Relaxed structures from a DFT study of these cases:
- RuO4 adsorbed on a full inhibitor layer of trichloro(propyl)silane (bound by Si(nPr)Cl3 → SiC3H7Cl* + 2 Cl*; 1.3 per nm²) on bare Ru(0001)
- the reaction RuO4 → RuO3* + O* at a full inhibitor layer of trichloro(propyl)silane (bound by Si(nPr)Cl3 → SiC3H7Cl* + 2 Cl*; 1.3 per nm²) on bare Ru(0001)
- RuO4 adsorbed on a full inhibitor layer of trichloro(propyl)silane (bound by Si(nPr)Cl3 → SiC3H7Cl* + 2 Cl*; 1.3 per nm²), less one molecule per cell, on bare Ru(0001)
- the reaction RuO4 → RuO3* + O* at a full inhibitor layer of trichloro(propyl)silane (bound by Si(nPr)Cl3 → SiC3H7Cl* + 2 Cl*; 1.3 per nm²), less one molecule per cell, on bare Ru(0001)

They can include metastable forms and reference structures, such as a clean host or a free molecule. Learned potentials proposed many of the starting structures, and made any amorphous part.

A slab (C6Cl6H14O4Ru101Si2), relaxed in r2SCAN+rVV10 with the first 50 atoms held:
133
Lattice="13.485 0 0 -6.7425 11.6784 0 0 0 25" pbc="T T F"
Ru 0 1.557 6
Ru 2.697 1.557 6
Ru 5.394 1.557 6
Ru 8.091 1.557 6
Ru 10.788 1.557 6
Ru -1.349 3.893 6
Ru 1.348 3.893 6
Ru 4.045 3.893 6
Ru 6.742 3.893 6
Ru 9.439 3.893 6
Ru -2.697 6.229 6
Ru 0 6.229 6
Ru 2.697 6.229 6
Ru 5.394 6.229 6
Ru 8.091 6.229 6
Ru -4.046 8.564 6
Ru -1.349 8.564 6
Ru 1.348 8.564 6
Ru 4.045 8.564 6
Ru 6.742 8.564 6
Ru -5.394 10.9 6
Ru -2.697 10.9 6
Ru 0 10.9 6
Ru 2.697 10.9 6
Ru 5.394 10.9 6
Ru 1.348 0.779 8.126
Ru 4.045 0.779 8.126
Ru 6.742 0.779 8.126
Ru 9.439 0.779 8.126
Ru 12.136 0.779 8.126
Ru 0 3.114 8.126
Ru 2.697 3.114 8.126
Ru 5.394 3.114 8.126
Ru 8.091 3.114 8.126
Ru 10.788 3.114 8.126
Ru -1.349 5.45 8.126
Ru 1.348 5.45 8.126
Ru 4.045 5.45 8.126
Ru 6.742 5.45 8.126
Ru 9.439 5.45 8.126
Ru -2.697 7.786 8.126
Ru 0 7.786 8.126
Ru 2.697 7.786 8.126
Ru 5.394 7.786 8.126
Ru 8.091 7.786 8.126
Ru -4.046 10.121 8.126
Ru -1.349 10.121 8.126
Ru 1.348 10.121 8.126
Ru 4.045 10.121 8.126
Ru 6.742 10.121 8.126
Ru 0.008 1.559 10.241
Ru -1.343 3.903 10.236
Ru 1.345 3.903 10.244
Ru 4.048 3.895 10.239
Ru 6.746 3.895 10.25
Ru 9.447 3.885 10.231
Ru 0.003 6.237 10.241
Ru 8.093 6.224 10.221
Ru 4.033 8.561 10.247
Ru 6.731 8.568 10.25
Ru -5.388 10.895 10.24
Ru -0.009 10.909 10.207
Ru 5.392 10.891 10.226
Ru 10.788 1.539 10.256
Ru 2.694 1.559 10.256
Ru 5.391 1.559 10.267
Ru 8.098 1.552 10.254
Ru -2.698 6.225 10.253
Ru 2.697 6.227 10.254
Ru 5.384 6.227 10.252
Ru -4.034 8.565 10.269
Ru -1.346 8.554 10.272
Ru 1.353 8.566 10.253
Ru -2.673 10.896 10.277
Ru 2.689 10.897 10.26
Ru 1.347 0.753 12.287
Ru 12.141 0.788 12.271
Ru -0.022 3.106 12.289
Ru 2.693 3.139 12.284
Ru 5.465 3.132 12.324
Ru 8.036 3.101 12.331
Ru 10.799 3.104 12.299
Ru -1.344 5.447 12.321
Ru 4.023 5.425 12.3
Ru 9.41 5.389 12.292
Ru 1.345 5.45 12.309
Ru 6.751 5.489 12.305
Ru -2.713 7.754 12.343
Ru 0.027 7.79 12.308
Ru 2.689 7.799 12.313
Ru 5.393 7.786 12.307
Ru 8.076 7.761 12.275
Ru -4.082 10.137 12.311
Ru 1.304 10.123 12.313
Ru 4.066 10.099 12.317
Ru 6.739 10.14 12.298
Ru 4.006 0.843 12.352
Ru 6.749 0.847 12.41
Ru 9.458 0.77 12.361
Ru -1.357 10.067 12.403
O 6.744 2.4 13.727
Cl -1.146 2.226 14.239
Cl 2.693 4.639 14.243
Si -2.755 5.438 14.235
Cl 6.72 7.016 14.24
Si 2.684 10.344 14.207
O 4.186 1.046 14.3
O -1.964 9.995 14.257
Cl -5.447 10.915 14.255
Ru -1.143 11.599 14.541
H 2.642 7.58 14.58
H 0.225 8.375 14.756
Cl 9.503 0.749 14.873
Cl -2.933 7.517 14.876
H 0.431 6.693 15.297
C 0.697 7.729 15.515
C 2.201 7.928 15.55
O 6.769 0.002 15.748
H 10.441 3.527 15.732
C 2.62 9.373 15.815
C 10.669 4.583 15.903
H -0.677 4.403 16.152
H 2.654 7.254 16.283
H 3.621 9.428 16.257
H 9.808 5.007 16.435
H 0.241 8.01 16.469
H 1.927 9.874 16.497
C -1.541 4.733 16.739
H -1.375 5.792 16.96
H 11.737 2.871 17.824
C -1.614 3.935 18.034
H -0.703 4.05 18.624
H -2.458 4.261 18.647

A slab (C6Cl6H14O4Ru101Si2), relaxed in r2SCAN+rVV10 with the first 50 atoms held:
133
Lattice="13.485 0 0 -6.7425 11.6784 0 0 0 25" pbc="T T F"
Ru 0 1.557 6
Ru 2.697 1.557 6
Ru 5.394 1.557 6
Ru 8.091 1.557 6
Ru 10.788 1.557 6
Ru -1.349 3.893 6
Ru 1.348 3.893 6
Ru 4.045 3.893 6
Ru 6.742 3.893 6
Ru 9.439 3.893 6
Ru -2.697 6.229 6
Ru 0 6.229 6
Ru 2.697 6.229 6
Ru 5.394 6.229 6
Ru 8.091 6.229 6
Ru -4.046 8.564 6
Ru -1.349 8.564 6
Ru 1.348 8.564 6
Ru 4.045 8.564 6
Ru 6.742 8.564 6
Ru -5.394 10.9 6
Ru -2.697 10.9 6
Ru 0 10.9 6
Ru 2.697 10.9 6
Ru 5.394 10.9 6
Ru 1.348 0.779 8.126
Ru 4.045 0.779 8.126
Ru 6.742 0.779 8.126
Ru 9.439 0.779 8.126
Ru 12.136 0.779 8.126
Ru 0 3.114 8.126
Ru 2.697 3.114 8.126
Ru 5.394 3.114 8.126
Ru 8.091 3.114 8.126
Ru 10.788 3.114 8.126
Ru -1.349 5.45 8.126
Ru 1.348 5.45 8.126
Ru 4.045 5.45 8.126
Ru 6.742 5.45 8.126
Ru 9.439 5.45 8.126
Ru -2.697 7.786 8.126
Ru 0 7.786 8.126
Ru 2.697 7.786 8.126
Ru 5.394 7.786 8.126
Ru 8.091 7.786 8.126
Ru -4.046 10.121 8.126
Ru -1.349 10.121 8.126
Ru 1.348 10.121 8.126
Ru 4.045 10.121 8.126
Ru 6.742 10.121 8.126
Ru 0.011 1.559 10.243
Ru -1.349 3.905 10.236
Ru 1.348 3.903 10.238
Ru 9.439 3.881 10.248
Ru -0.005 6.23 10.224
Ru 5.388 6.227 10.249
Ru 8.098 6.23 10.229
Ru 4.038 8.554 10.232
Ru 6.737 8.572 10.25
Ru -5.39 10.899 10.232
Ru -0.009 10.895 10.201
Ru 5.396 10.898 10.225
Ru 8.082 1.532 10.289
Ru 10.79 1.548 10.252
Ru 2.698 1.562 10.258
Ru 5.409 1.55 10.271
Ru 4.07 3.885 10.265
Ru 6.747 3.884 10.262
Ru -2.695 6.221 10.255
Ru 2.696 6.231 10.253
Ru -4.036 8.559 10.27
Ru -1.341 8.56 10.267
Ru 1.366 8.574 10.269
Ru -2.689 10.902 10.272
Ru 2.69 10.894 10.267
Ru 1.354 0.746 12.293
Ru 12.145 0.798 12.273
Ru -0.017 3.112 12.285
Ru 2.662 3.143 12.283
Ru 8.109 3.121 12.3
Ru 10.804 3.109 12.306
Ru 9.422 5.426 12.314
Ru -1.332 5.465 12.324
Ru 1.338 5.458 12.297
Ru 3.996 5.46 12.294
Ru 6.774 5.474 12.299
Ru 0.027 7.751 12.291
Ru 2.692 7.809 12.309
Ru 5.402 7.787 12.306
Ru 8.073 7.763 12.284
Ru -4.04 10.13 12.305
Ru -1.404 10.073 12.336
Ru 4.095 10.094 12.294
Ru 6.744 10.14 12.302
Ru 4.001 0.791 12.358
Ru 6.758 0.823 12.395
Ru 9.464 0.804 12.359
Ru 5.418 3.202 12.377
Ru -2.683 7.814 12.362
Ru 1.365 10.089 12.402
O -0.086 10.857 13.548
Cl -1.201 2.282 14.237
Cl 2.566 4.667 14.235
Si -2.721 5.7 14.22
Cl 6.721 7.034 14.247
Si 2.867 10.244 14.238
Cl -5.421 10.881 14.24
O 4.097 0.775 14.332
O 5.225 3.467 14.316
Ru 5.63 1.714 14.577
H 2.726 7.49 14.665
H 0.347 8.412 14.813
Cl 9.507 0.645 14.876
Cl -2.759 7.846 14.868
H 0.469 6.719 15.335
C 0.779 7.739 15.57
C 2.29 7.869 15.618
O 6.796 1.329 15.725
H 10.394 3.829 15.704
C 10.667 4.872 15.901
C 2.756 9.305 15.857
H -0.694 4.579 16.155
H 3.757 9.337 16.303
H 9.821 5.322 16.435
H 2.703 7.198 16.377
H 0.329 8.024 16.525
H 2.081 9.837 16.535
C -1.543 4.942 16.744
H -1.325 5.986 16.988
H 11.635 3.072 17.792
C -1.666 4.124 18.024
H -0.756 4.183 18.622
H -2.498 4.479 18.636

A slab (C6Cl6H14O4Ru101Si2), relaxed in r2SCAN+rVV10 with the first 50 atoms held:
133
Lattice="13.485 0 0 -6.7425 11.6784 0 0 0 25" pbc="T T F"
Ru 0 1.557 6
Ru 2.697 1.557 6
Ru 5.394 1.557 6
Ru 8.091 1.557 6
Ru 10.788 1.557 6
Ru -1.349 3.893 6
Ru 1.348 3.893 6
Ru 4.045 3.893 6
Ru 6.742 3.893 6
Ru 9.439 3.893 6
Ru -2.697 6.229 6
Ru 0 6.229 6
Ru 2.697 6.229 6
Ru 5.394 6.229 6
Ru 8.091 6.229 6
Ru -4.046 8.564 6
Ru -1.349 8.564 6
Ru 1.348 8.564 6
Ru 4.045 8.564 6
Ru 6.742 8.564 6
Ru -5.394 10.9 6
Ru -2.697 10.9 6
Ru 0 10.9 6
Ru 2.697 10.9 6
Ru 5.394 10.9 6
Ru 1.348 0.779 8.126
Ru 4.045 0.779 8.126
Ru 6.742 0.779 8.126
Ru 9.439 0.779 8.126
Ru 12.136 0.779 8.126
Ru 0 3.114 8.126
Ru 2.697 3.114 8.126
Ru 5.394 3.114 8.126
Ru 8.091 3.114 8.126
Ru 10.788 3.114 8.126
Ru -1.349 5.45 8.126
Ru 1.348 5.45 8.126
Ru 4.045 5.45 8.126
Ru 6.742 5.45 8.126
Ru 9.439 5.45 8.126
Ru -2.697 7.786 8.126
Ru 0 7.786 8.126
Ru 2.697 7.786 8.126
Ru 5.394 7.786 8.126
Ru 8.091 7.786 8.126
Ru -4.046 10.121 8.126
Ru -1.349 10.121 8.126
Ru 1.348 10.121 8.126
Ru 4.045 10.121 8.126
Ru 6.742 10.121 8.126
Ru 0.012 1.562 10.248
Ru 5.375 1.563 10.248
Ru -1.345 3.905 10.239
Ru 1.348 3.904 10.248
Ru 0.006 6.232 10.235
Ru 8.095 6.224 10.229
Ru 4.039 8.556 10.24
Ru 6.737 8.571 10.248
Ru -5.387 10.903 10.238
Ru -0.017 10.884 10.2
Ru 5.399 10.899 10.229
Ru 8.101 1.549 10.255
Ru 10.791 1.546 10.256
Ru 2.696 1.559 10.258
Ru 4.055 3.896 10.253
Ru 6.746 3.898 10.252
Ru 9.439 3.887 10.256
Ru -2.697 6.224 10.26
Ru 2.698 6.234 10.258
Ru 5.39 6.229 10.254
Ru -4.036 8.56 10.268
Ru -1.341 8.554 10.26
Ru 1.367 8.582 10.281
Ru -2.692 10.9 10.251
Ru 2.684 10.894 10.278
Ru 1.359 0.749 12.299
Ru 6.741 0.829 12.299
Ru 12.149 0.798 12.279
Ru -0.019 3.117 12.295
Ru 2.696 3.135 12.288
Ru 5.45 3.112 12.306
Ru 8.07 3.105 12.31
Ru 10.81 3.112 12.306
Ru 4.03 5.43 12.303
Ru 9.423 5.428 12.319
Ru -1.324 5.468 12.325
Ru 1.356 5.455 12.314
Ru 6.754 5.478 12.312
Ru 0.027 7.769 12.299
Ru 2.692 7.813 12.317
Ru 5.403 7.788 12.305
Ru 8.079 7.763 12.282
Ru -4.054 10.133 12.295
Ru -1.347 10.109 12.301
Ru 4.098 10.107 12.304
Ru 6.751 10.142 12.301
Ru 4.039 0.798 12.401
Ru 9.462 0.797 12.355
Ru -2.684 7.822 12.353
Ru 1.318 10.112 12.438
O -0.152 10.981 13.753
O 6.626 2.271 13.854
Cl -1.238 2.277 14.246
Si -2.711 5.73 14.215
Cl 6.718 7.02 14.247
Si 2.867 10.284 14.232
Cl -5.403 10.892 14.248
O 4.305 0.832 14.281
Cl 2.695 4.644 14.251
H 2.768 7.54 14.69
Cl 9.296 0.713 14.881
Cl -2.733 7.892 14.85
H 0.38 8.434 14.861
Ru 6.016 0.77 15.039
H 0.529 6.746 15.38
C 0.828 7.769 15.614
C 2.337 7.921 15.645
H 10.396 3.879 15.716
C -2.807 4.921 15.906
C 2.782 9.367 15.87
H -0.684 4.614 16.146
H 3.785 9.419 16.307
H 9.839 5.381 16.442
H 2.768 7.264 16.406
H 0.386 8.046 16.576
H 2.103 9.89 16.551
O 6.231 0.673 16.68
C -1.526 4.987 16.74
H -1.299 6.03 16.976
H 11.65 3.124 17.801
C -1.645 4.176 18.025
H -0.73 4.234 18.617
H -2.47 4.539 18.641

A slab (C6Cl6H14O4Ru101Si2), relaxed in r2SCAN+rVV10 with the first 50 atoms held:
133
Lattice="13.485 0 0 -6.7425 11.6784 0 0 0 25" pbc="T T F"
Ru 0 1.557 6
Ru 2.697 1.557 6
Ru 5.394 1.557 6
Ru 8.091 1.557 6
Ru 10.788 1.557 6
Ru -1.349 3.893 6
Ru 1.348 3.893 6
Ru 4.045 3.893 6
Ru 6.742 3.893 6
Ru 9.439 3.893 6
Ru -2.697 6.229 6
Ru 0 6.229 6
Ru 2.697 6.229 6
Ru 5.394 6.229 6
Ru 8.091 6.229 6
Ru -4.046 8.564 6
Ru -1.349 8.564 6
Ru 1.348 8.564 6
Ru 4.045 8.564 6
Ru 6.742 8.564 6
Ru -5.394 10.9 6
Ru -2.697 10.9 6
Ru 0 10.9 6
Ru 2.697 10.9 6
Ru 5.394 10.9 6
Ru 1.348 0.779 8.126
Ru 4.045 0.779 8.126
Ru 6.742 0.779 8.126
Ru 9.439 0.779 8.126
Ru 12.136 0.779 8.126
Ru 0 3.114 8.126
Ru 2.697 3.114 8.126
Ru 5.394 3.114 8.126
Ru 8.091 3.114 8.126
Ru 10.788 3.114 8.126
Ru -1.349 5.45 8.126
Ru 1.348 5.45 8.126
Ru 4.045 5.45 8.126
Ru 6.742 5.45 8.126
Ru 9.439 5.45 8.126
Ru -2.697 7.786 8.126
Ru 0 7.786 8.126
Ru 2.697 7.786 8.126
Ru 5.394 7.786 8.126
Ru 8.091 7.786 8.126
Ru -4.046 10.121 8.126
Ru -1.349 10.121 8.126
Ru 1.348 10.121 8.126
Ru 4.045 10.121 8.126
Ru 6.742 10.121 8.126
Ru 0.014 1.562 10.247
Ru 8.118 1.552 10.231
Ru -1.346 3.902 10.236
Ru 1.35 3.901 10.247
Ru 4.053 3.897 10.246
Ru 0.005 6.231 10.238
Ru 8.094 6.222 10.228
Ru 4.033 8.559 10.241
Ru 6.733 8.57 10.248
Ru -5.391 10.899 10.236
Ru -2.703 10.903 10.245
Ru -0.009 10.898 10.216
Ru 5.394 10.898 10.229
Ru 10.79 1.542 10.257
Ru 2.701 1.559 10.264
Ru 5.38 1.556 10.254
Ru 6.737 3.896 10.254
Ru 9.438 3.891 10.259
Ru -2.698 6.221 10.259
Ru 2.697 6.233 10.258
Ru 5.388 6.228 10.252
Ru -4.04 8.559 10.265
Ru -1.345 8.553 10.25
Ru 1.367 8.58 10.28
Ru 2.681 10.891 10.269
Ru 1.361 0.745 12.296
Ru 12.151 0.796 12.277
Ru 6.792 0.874 12.296
Ru -0.019 3.116 12.292
Ru 2.699 3.134 12.292
Ru 5.431 3.102 12.326
Ru 8.076 3.125 12.301
Ru 10.809 3.108 12.302
Ru 1.355 5.445 12.312
Ru 4.026 5.43 12.301
Ru 9.423 5.433 12.32
Ru -1.326 5.461 12.323
Ru 6.75 5.474 12.309
Ru -2.696 7.807 12.347
Ru 0.017 7.765 12.288
Ru 2.695 7.803 12.324
Ru 5.396 7.789 12.303
Ru 8.073 7.758 12.281
Ru -4.07 10.125 12.291
Ru -1.337 10.097 12.289
Ru 4.079 10.108 12.298
Ru 6.742 10.141 12.3
Ru 4.038 0.774 12.394
Ru 9.45 0.795 12.356
Ru 1.243 10.102 12.5
O 6.491 2.195 13.841
O -0.365 10.293 14.013
Cl -1.203 2.287 14.242
Cl 2.701 4.645 14.247
Si -2.71 5.734 14.218
Cl 6.71 7.027 14.246
Si 2.856 10.335 14.231
Cl -5.417 10.888 14.247
O 4.248 0.755 14.295
H 2.849 7.609 14.626
Ru 6.03 0.384 14.706
Cl -2.716 7.89 14.838
Cl 9.448 0.759 14.872
H 0.415 8.284 15.051
H 0.764 6.601 15.485
C 2.475 7.931 15.63
H 10.392 3.881 15.722
C 0.989 7.641 15.728
C -2.808 4.923 15.906
C 2.811 9.407 15.86
H -0.685 4.611 16.14
O 6.631 0.52 16.273
H 3.036 7.296 16.322
H 3.799 9.535 16.313
H 9.841 5.388 16.443
H 2.084 9.882 16.527
C -1.522 4.994 16.734
H 0.625 7.845 16.738
H -1.289 6.04 16.954
H 11.65 3.147 17.82
C -1.638 4.201 18.029
H -0.718 4.262 18.614
H -2.456 4.576 18.647

A slab (C6Cl6H14O4Ru101Si2), relaxed in r2SCAN+rVV10 with the first 50 atoms held:
133
Lattice="13.485 0 0 -6.7425 11.6784 0 0 0 25" pbc="T T F"
Ru 0 1.557 6
Ru 2.697 1.557 6
Ru 5.394 1.557 6
Ru 8.091 1.557 6
Ru 10.788 1.557 6
Ru -1.349 3.893 6
Ru 1.348 3.893 6
Ru 4.045 3.893 6
Ru 6.742 3.893 6
Ru 9.439 3.893 6
Ru -2.697 6.229 6
Ru 0 6.229 6
Ru 2.697 6.229 6
Ru 5.394 6.229 6
Ru 8.091 6.229 6
Ru -4.046 8.564 6
Ru -1.349 8.564 6
Ru 1.348 8.564 6
Ru 4.045 8.564 6
Ru 6.742 8.564 6
Ru -5.394 10.9 6
Ru -2.697 10.9 6
Ru 0 10.9 6
Ru 2.697 10.9 6
Ru 5.394 10.9 6
Ru 1.348 0.779 8.126
Ru 4.045 0.779 8.126
Ru 6.742 0.779 8.126
Ru 9.439 0.779 8.126
Ru 12.136 0.779 8.126
Ru 0 3.114 8.126
Ru 2.697 3.114 8.126
Ru 5.394 3.114 8.126
Ru 8.091 3.114 8.126
Ru 10.788 3.114 8.126
Ru -1.349 5.45 8.126
Ru 1.348 5.45 8.126
Ru 4.045 5.45 8.126
Ru 6.742 5.45 8.126
Ru 9.439 5.45 8.126
Ru -2.697 7.786 8.126
Ru 0 7.786 8.126
Ru 2.697 7.786 8.126
Ru 5.394 7.786 8.126
Ru 8.091 7.786 8.126
Ru -4.046 10.121 8.126
Ru -1.349 10.121 8.126
Ru 1.348 10.121 8.126
Ru 4.045 10.121 8.126
Ru 6.742 10.121 8.126
Ru 0.01 1.56 10.246
Ru -1.346 3.9 10.229
Ru 1.354 3.899 10.246
Ru 6.752 3.89 10.238
Ru 0.002 6.224 10.221
Ru 2.694 6.232 10.248
Ru 8.095 6.227 10.242
Ru 4.039 8.554 10.232
Ru 6.737 8.571 10.239
Ru -5.393 10.898 10.228
Ru -0.008 10.889 10.195
Ru 5.392 10.898 10.226
Ru 8.078 1.545 10.308
Ru 10.787 1.549 10.254
Ru 2.689 1.565 10.253
Ru 5.407 1.571 10.294
Ru 4.067 3.885 10.265
Ru 9.436 3.879 10.252
Ru -2.688 6.223 10.253
Ru 5.396 6.227 10.266
Ru -4.036 8.557 10.261
Ru -1.339 8.561 10.256
Ru 1.372 8.575 10.267
Ru -2.687 10.895 10.26
Ru 2.685 10.897 10.27
Ru 1.346 0.742 12.29
Ru 3.987 0.773 12.331
Ru 12.139 0.796 12.276
Ru -0.019 3.114 12.292
Ru 2.704 3.135 12.3
Ru 10.792 3.106 12.311
Ru -1.313 5.469 12.31
Ru 1.351 5.457 12.308
Ru 3.988 5.459 12.299
Ru 9.478 5.462 12.32
Ru 0.03 7.747 12.276
Ru 2.693 7.807 12.307
Ru 5.401 7.789 12.304
Ru 8.073 7.767 12.279
Ru -4.053 10.123 12.291
Ru -1.383 10.075 12.325
Ru 4.081 10.104 12.302
Ru 6.744 10.143 12.291
Ru 6.729 0.792 12.434
Ru 9.442 0.816 12.372
Ru 5.385 3.099 12.416
Ru 8.174 3.091 12.357
Ru 6.76 5.538 12.363
Ru -2.68 7.828 12.352
Ru 1.361 10.075 12.413
O 6.846 3.953 13.507
O -0.08 10.826 13.583
Cl -1.229 2.272 14.238
Cl 2.66 4.668 14.249
Si -2.663 5.813 14.218
Cl -5.442 10.869 14.237
O 4.021 0.63 14.346
Cl 6.732 7.169 14.279
Si 2.866 10.235 14.257
Ru 5.447 1.672 14.515
Cl -2.718 7.981 14.838
Cl 9.364 0.64 14.903
H 3.532 7.464 15.158
H 1.778 7.56 15.161
H -0.275 4.787 15.65
O 6.423 2.253 15.735
C 2.673 7.82 15.743
H 10.807 4.017 15.863
C -2.398 5.073 15.921
C 2.752 9.336 15.897
C -0.947 5.225 16.396
H -0.689 6.288 16.447
H 1.875 9.726 16.426
H 3.63 9.624 16.488
H -3.092 5.552 16.621
H 2.553 6.012 16.937
C 2.636 7.091 17.081
H -0.931 3.497 17.702
H 3.544 7.286 17.655
H 1.784 7.421 17.679
C -0.717 4.567 17.75
H 0.317 4.688 18.076
H -1.365 5.002 18.513

A slab (C3Cl3H7O4Ru101Si), relaxed in r2SCAN+rVV10 with the first 50 atoms held:
119
Lattice="13.485 0 0 -6.7425 11.6784 0 0 0 25" pbc="T T F"
Ru 0 1.557 6
Ru 2.697 1.557 6
Ru 5.394 1.557 6
Ru 8.091 1.557 6
Ru 10.788 1.557 6
Ru -1.349 3.893 6
Ru 1.348 3.893 6
Ru 4.045 3.893 6
Ru 6.742 3.893 6
Ru 9.439 3.893 6
Ru -2.697 6.229 6
Ru 0 6.229 6
Ru 2.697 6.229 6
Ru 5.394 6.229 6
Ru 8.091 6.229 6
Ru -4.046 8.564 6
Ru -1.349 8.564 6
Ru 1.348 8.564 6
Ru 4.045 8.564 6
Ru 6.742 8.564 6
Ru -5.394 10.9 6
Ru -2.697 10.9 6
Ru 0 10.9 6
Ru 2.697 10.9 6
Ru 5.394 10.9 6
Ru 1.348 0.779 8.126
Ru 4.045 0.779 8.126
Ru 6.742 0.779 8.126
Ru 9.439 0.779 8.126
Ru 12.136 0.779 8.126
Ru 0 3.114 8.126
Ru 2.697 3.114 8.126
Ru 5.394 3.114 8.126
Ru 8.091 3.114 8.126
Ru 10.788 3.114 8.126
Ru -1.349 5.45 8.126
Ru 1.348 5.45 8.126
Ru 4.045 5.45 8.126
Ru 6.742 5.45 8.126
Ru 9.439 5.45 8.126
Ru -2.697 7.786 8.126
Ru 0 7.786 8.126
Ru 2.697 7.786 8.126
Ru 5.394 7.786 8.126
Ru 8.091 7.786 8.126
Ru -4.046 10.121 8.126
Ru -1.349 10.121 8.126
Ru 1.348 10.121 8.126
Ru 4.045 10.121 8.126
Ru 6.742 10.121 8.126
Ru 2.699 1.571 10.25
Ru 1.359 3.904 10.249
Ru 9.44 3.883 10.239
Ru 0.008 6.222 10.241
Ru -1.343 8.563 10.245
Ru 1.359 8.557 10.243
Ru 6.738 8.56 10.25
Ru -5.39 10.904 10.229
Ru -2.697 10.898 10.243
Ru -0.011 10.909 10.221
Ru 5.391 10.895 10.238
Ru 10.784 1.545 10.271
Ru 0.012 1.561 10.251
Ru 5.392 1.56 10.258
Ru 8.083 1.55 10.259
Ru -1.336 3.909 10.254
Ru 4.044 3.893 10.257
Ru 6.746 3.9 10.266
Ru -2.696 6.233 10.257
Ru 2.695 6.216 10.26
Ru 5.394 6.222 10.255
Ru 8.095 6.221 10.255
Ru -4.038 8.562 10.258
Ru 4.037 8.556 10.252
Ru 2.695 10.889 10.256
Ru 1.375 0.768 12.307
Ru 4.077 0.793 12.288
Ru 6.709 0.79 12.297
Ru 12.139 0.793 12.287
Ru 0.024 3.101 12.318
Ru 2.705 3.127 12.301
Ru 5.392 3.116 12.306
Ru 8.042 3.105 12.291
Ru 10.799 3.092 12.285
Ru 1.328 5.447 12.295
Ru 4.044 5.44 12.305
Ru 6.73 5.422 12.305
Ru 0.022 7.787 12.305
Ru 2.706 7.752 12.319
Ru 5.37 7.787 12.295
Ru 8.072 7.779 12.344
Ru -4.051 10.148 12.298
Ru -1.327 10.147 12.284
Ru 1.289 10.098 12.303
Ru 4.082 10.084 12.342
Ru 6.736 10.119 12.305
Ru 9.408 0.782 12.356
Ru 9.414 5.349 12.43
Ru -1.343 5.458 12.351
Ru -2.653 7.853 12.365
O -2.626 5.167 13.869
Cl -1.197 2.264 14.247
O 8.167 7.593 14.229
Si 2.636 10.314 14.199
Cl -5.423 10.915 14.236
O -2.611 7.763 14.292
Ru 9.59 6.473 14.711
H 2.639 7.515 14.695
H 0.206 8.306 14.688
Cl 9.299 0.743 14.872
H 0.395 6.647 15.305
C 0.641 7.694 15.498
C 2.14 7.911 15.609
C 2.54 9.373 15.827
O 9.223 5.765 16.185
H 3.526 9.452 16.295
H 2.546 7.291 16.415
H 0.123 8.001 16.41
H 1.829 9.882 16.486

A slab (C3Cl3H7O4Ru101Si), relaxed in r2SCAN+rVV10 with the first 50 atoms held:
119
Lattice="13.485 0 0 -6.7425 11.6784 0 0 0 25" pbc="T T F"
Ru 0 1.557 6
Ru 2.697 1.557 6
Ru 5.394 1.557 6
Ru 8.091 1.557 6
Ru 10.788 1.557 6
Ru -1.349 3.893 6
Ru 1.348 3.893 6
Ru 4.045 3.893 6
Ru 6.742 3.893 6
Ru 9.439 3.893 6
Ru -2.697 6.229 6
Ru 0 6.229 6
Ru 2.697 6.229 6
Ru 5.394 6.229 6
Ru 8.091 6.229 6
Ru -4.046 8.564 6
Ru -1.349 8.564 6
Ru 1.348 8.564 6
Ru 4.045 8.564 6
Ru 6.742 8.564 6
Ru -5.394 10.9 6
Ru -2.697 10.9 6
Ru 0 10.9 6
Ru 2.697 10.9 6
Ru 5.394 10.9 6
Ru 1.348 0.779 8.126
Ru 4.045 0.779 8.126
Ru 6.742 0.779 8.126
Ru 9.439 0.779 8.126
Ru 12.136 0.779 8.126
Ru 0 3.114 8.126
Ru 2.697 3.114 8.126
Ru 5.394 3.114 8.126
Ru 8.091 3.114 8.126
Ru 10.788 3.114 8.126
Ru -1.349 5.45 8.126
Ru 1.348 5.45 8.126
Ru 4.045 5.45 8.126
Ru 6.742 5.45 8.126
Ru 9.439 5.45 8.126
Ru -2.697 7.786 8.126
Ru 0 7.786 8.126
Ru 2.697 7.786 8.126
Ru 5.394 7.786 8.126
Ru 8.091 7.786 8.126
Ru -4.046 10.121 8.126
Ru -1.349 10.121 8.126
Ru 1.348 10.121 8.126
Ru 4.045 10.121 8.126
Ru 6.742 10.121 8.126
Ru 2.691 1.552 10.216
Ru -1.357 3.903 10.246
Ru 2.677 6.22 10.246
Ru 5.406 6.237 10.211
Ru -4.038 8.551 10.246
Ru -1.345 8.559 10.25
Ru 1.353 8.56 10.235
Ru 4.046 8.56 10.247
Ru -0.009 10.899 10.221
Ru 5.394 10.907 10.239
Ru 5.38 1.546 10.273
Ru 10.786 1.55 10.267
Ru 0.009 1.552 10.256
Ru 8.086 1.555 10.255
Ru 1.37 3.894 10.281
Ru 4.043 3.887 10.274
Ru 6.749 3.903 10.253
Ru 9.441 3.89 10.259
Ru -2.703 6.226 10.257
Ru -0.003 6.221 10.258
Ru 8.093 6.214 10.261
Ru 6.736 8.561 10.258
Ru -5.395 10.914 10.255
Ru -2.697 10.898 10.271
Ru 2.696 10.896 10.26
Ru 6.721 0.745 12.289
Ru 1.323 0.763 12.346
Ru 12.174 0.792 12.308
Ru 8.103 3.129 12.291
Ru 10.81 3.129 12.315
Ru -0.033 3.154 12.3
Ru 9.421 5.439 12.302
Ru -1.355 5.483 12.299
Ru 1.342 5.461 12.308
Ru 4.02 5.492 12.338
Ru -2.659 7.763 12.295
Ru -0.002 7.782 12.311
Ru 2.682 7.798 12.304
Ru 5.375 7.795 12.296
Ru 8.105 7.789 12.303
Ru -4.045 10.057 12.303
Ru -1.339 10.121 12.299
Ru 1.295 10.088 12.317
Ru 4.08 10.101 12.325
Ru 6.752 10.127 12.307
Ru 4.126 0.699 12.365
Ru 9.409 0.791 12.361
Ru 5.469 3.072 12.353
Ru 2.708 3.182 12.425
Ru 6.731 5.432 12.353
O 2.712 1.501 13.511
O 5.264 5.738 13.883
Cl -1.294 2.373 14.243
Si 2.665 10.31 14.203
O 5.366 3.009 14.286
Cl 8.08 9.313 14.251
Ru 4.026 4.275 14.492
H 2.846 7.561 14.594
Cl 9.274 0.732 14.884
H 0.375 8.081 14.961
H 0.824 6.434 15.45
C 2.442 7.868 15.592
O 2.923 4.392 15.742
C 0.974 7.493 15.671
C 2.709 9.358 15.824
H 3.022 7.26 16.291
H 3.7 9.528 16.258
H 1.978 9.787 16.516
H 0.576 7.693 16.669
